Relaxed structures: Pmmn TaNi3(100) on Pnma GeSe(100)

3 cells of TaNi3(100) on 4 of GeSe(100), with [001] along [001]; the film is strained by +1.7% and +0.1% in the plane and −0.6% along its normal. The learned potential PET-MAD placed the film on the substrate, for up to three pairs of terminations. DFT then relaxed up to 6 Å on each side of the interface, with the rest of the substrate held and the rest of the film rigid, and the same atoms of each slab alone.

The interface (40 Ge, 54 Ni, 40 Se and 18 Ta atoms), relaxed in r2SCAN+rVV10:
152
Lattice="0 4.5711 0 -15.1417 0 0 0 0 50.4" pbc="T T F"
Ge -12.308 2.819 6.606
Ge -8.523 2.819 6.606
Ge -4.737 2.819 6.606
Ge -0.952 2.819 6.606
Se -14.198 4.536 6.818
Se -10.413 4.536 6.818
Se -6.628 4.536 6.818
Se -2.842 4.536 6.818
Se -12.305 2.262 9.079
Se -8.519 2.262 9.079
Se -4.734 2.262 9.079
Se -0.948 2.262 9.079
Ge -14.198 0.552 9.294
Ge -10.412 0.552 9.294
Ge -6.627 0.552 9.294
Ge -2.841 0.552 9.294
Ge -12.303 4.04 12.122
Ge -8.517 4.04 12.122
Ge -4.732 4.04 12.122
Ge -0.946 4.04 12.122
Se -14.195 2.337 12.39
Se -10.41 2.337 12.39
Se -6.625 2.337 12.39
Se -2.839 2.337 12.39
Se -12.303 0.052 14.618
Se -8.517 0.052 14.618
Se -4.732 0.052 14.618
Se -0.946 0.052 14.618
Ge -14.195 1.754 14.886
Ge -10.41 1.754 14.886
Ge -6.625 1.754 14.886
Ge -2.839 1.754 14.886
Ge -12.303 2.817 17.574
Ge -8.517 2.817 17.574
Ge -4.732 2.817 17.574
Ge -0.946 2.817 17.574
Se -14.195 4.519 17.842
Se -10.41 4.519 17.842
Se -6.625 4.519 17.842
Se -2.839 4.519 17.842
Se -12.303 2.234 20.07
Se -8.517 2.234 20.07
Se -4.732 2.234 20.07
Se -0.946 2.234 20.07
Ge -14.195 0.531 20.338
Ge -10.41 0.531 20.338
Ge -6.625 0.531 20.338
Ge -2.839 0.531 20.338
Ge -12.303 4.04 23.026
Ge -8.517 4.04 23.026
Ge -4.732 4.04 23.026
Ge -0.946 4.04 23.026
Se -14.195 2.337 23.294
Se -10.41 2.337 23.294
Se -6.625 2.337 23.294
Se -2.839 2.337 23.294
Se -12.303 0.052 25.523
Se -8.517 0.052 25.523
Se -4.732 0.052 25.523
Se -0.946 0.052 25.523
Ge -14.195 1.754 25.79
Ge -10.41 1.754 25.79
Ge -6.625 1.754 25.79
Ge -2.839 1.754 25.79
Ge -4.731 3.249 27.858
Ge -1.01 3.236 28.135
Ge -8.449 3.23 28.154
Ge -12.301 3.124 28.491
Se -6.566 0.175 28.599
Se -2.895 0.174 28.599
Se -14.207 0.199 28.706
Se -10.393 0.198 28.707
Se -12.294 2.533 31.227
Se -8.637 2.606 31.281
Se -0.805 2.611 31.285
Ge -14.207 0.828 31.382
Ge -10.381 0.826 31.379
Se -4.717 2.247 31.622
Ge -6.938 0.53 31.658
Ge -2.495 0.531 31.656
Ni -8.479 1.478 33.518
Ni -0.949 1.478 33.517
Ni -12.284 3.617 33.453
Ta -14.776 3.765 33.521
Ta -9.793 3.765 33.52
Ni -13.502 1.431 33.62
Ni -11.064 1.43 33.622
Ni -5.977 1.486 33.622
Ni -3.451 1.485 33.621
Ni -7.239 3.752 33.599
Ni -2.188 3.751 33.597
Ta -4.714 3.823 33.656
Ni -14.813 0.693 35.589
Ni -9.756 0.692 35.591
Ni -13.539 2.9 35.609
Ni -11.03 2.9 35.609
Ni -8.513 2.92 35.596
Ni -5.979 2.927 35.638
Ni -3.448 2.927 35.637
Ni -0.914 2.92 35.596
Ta -12.285 0.527 35.652
Ta -7.252 0.605 35.658
Ta -2.175 0.604 35.657
Ni -4.714 0.736 35.702
Ni -13.555 1.477 37.699
Ni -11.014 1.477 37.699
Ni -8.522 1.486 37.709
Ni -5.973 1.484 37.728
Ni -3.453 1.484 37.728
Ni -0.906 1.487 37.708
Ni -12.285 3.632 37.722
Ni -7.241 3.639 37.718
Ni -2.186 3.639 37.717
Ta -14.806 3.804 37.699
Ta -9.763 3.803 37.7
Ta -4.713 3.796 37.736
Ta -12.284 0.596 39.79
Ta -7.237 0.596 39.79
Ta -2.189 0.596 39.79
Ni -14.808 0.746 39.796
Ni -9.761 0.746 39.796
Ni -4.714 0.746 39.796
Ni -13.538 2.915 39.8
Ni -11.031 2.916 39.801
Ni -8.49 2.915 39.8
Ni -5.984 2.916 39.801
Ni -3.443 2.915 39.8
Ni -0.937 2.916 39.801
Ni -13.545 1.473 41.874
Ni -11.023 1.474 41.873
Ni -8.498 1.473 41.874
Ni -5.976 1.474 41.873
Ni -3.451 1.473 41.874
Ni -0.928 1.474 41.873
Ni -12.285 3.676 41.876
Ni -7.238 3.676 41.876
Ni -2.19 3.676 41.876
Ta -14.808 3.803 41.894
Ta -9.761 3.803 41.894
Ta -4.714 3.803 41.894
Ta -12.283 0.6 43.858
Ta -7.236 0.6 43.858
Ta -2.188 0.6 43.858
Ni -14.807 0.689 43.935
Ni -9.76 0.689 43.935
Ni -4.713 0.689 43.935
Ni -13.58 2.932 43.924
Ni -10.989 2.933 43.923
Ni -8.533 2.932 43.924
Ni -5.942 2.933 43.923
Ni -3.485 2.932 43.924
Ni -0.894 2.933 43.923

The strained slab of Pmmn TaNi3(100) alone (54 Ni and 18 Ta atoms), relaxed in r2SCAN+rVV10:
72
Lattice="0 4.5711 0 -15.1417 0 0 0 0 24" pbc="T T F"
Ni -13.494 1.454 6.833
Ni -11.072 1.454 6.833
Ni -8.447 1.453 6.833
Ni -6.025 1.454 6.833
Ni -3.399 1.454 6.833
Ni -0.978 1.454 6.833
Ni -12.283 3.716 6.804
Ni -7.236 3.716 6.804
Ni -2.189 3.716 6.804
Ta -14.806 3.801 6.896
Ta -9.759 3.8 6.895
Ta -4.712 3.8 6.896
Ta -12.283 0.601 8.862
Ta -7.236 0.601 8.861
Ta -2.188 0.601 8.862
Ni -14.807 0.736 8.869
Ni -9.759 0.736 8.869
Ni -4.712 0.736 8.869
Ni -13.543 2.938 8.88
Ni -11.023 2.938 8.88
Ni -8.496 2.938 8.88
Ni -5.976 2.938 8.88
Ni -3.448 2.938 8.88
Ni -0.929 2.938 8.88
Ni -13.553 1.496 10.953
Ni -11.013 1.496 10.953
Ni -8.506 1.495 10.953
Ni -5.966 1.496 10.953
Ni -3.459 1.495 10.953
Ni -0.918 1.496 10.953
Ni -12.283 3.658 10.957
Ni -7.236 3.658 10.957
Ni -2.189 3.658 10.957
Ta -14.807 3.812 10.961
Ta -9.759 3.812 10.961
Ta -4.712 3.812 10.961
Ta -12.282 0.606 13.032
Ta -7.235 0.606 13.032
Ta -2.188 0.606 13.032
Ni -14.807 0.755 13.039
Ni -9.76 0.755 13.039
Ni -4.713 0.755 13.039
Ni -13.536 2.925 13.042
Ni -11.03 2.926 13.043
Ni -8.489 2.925 13.042
Ni -5.983 2.926 13.043
Ni -3.442 2.925 13.042
Ni -0.936 2.926 13.043
Ni -13.544 1.483 15.116
Ni -11.021 1.483 15.115
Ni -8.497 1.483 15.116
Ni -5.974 1.483 15.115
Ni -3.45 1.483 15.116
Ni -0.927 1.483 15.115
Ni -12.284 3.685 15.119
Ni -7.236 3.685 15.119
Ni -2.189 3.685 15.119
Ta -14.807 3.813 15.136
Ta -9.76 3.813 15.136
Ta -4.713 3.813 15.136
Ta -12.281 0.61 17.101
Ta -7.234 0.61 17.101
Ta -2.187 0.61 17.101
Ni -14.806 0.699 17.177
Ni -9.759 0.699 17.177
Ni -4.712 0.699 17.177
Ni -13.579 2.942 17.167
Ni -10.988 2.943 17.165
Ni -8.531 2.942 17.167
Ni -5.94 2.943 17.165
Ni -3.484 2.942 17.167
Ni -0.893 2.943 17.165
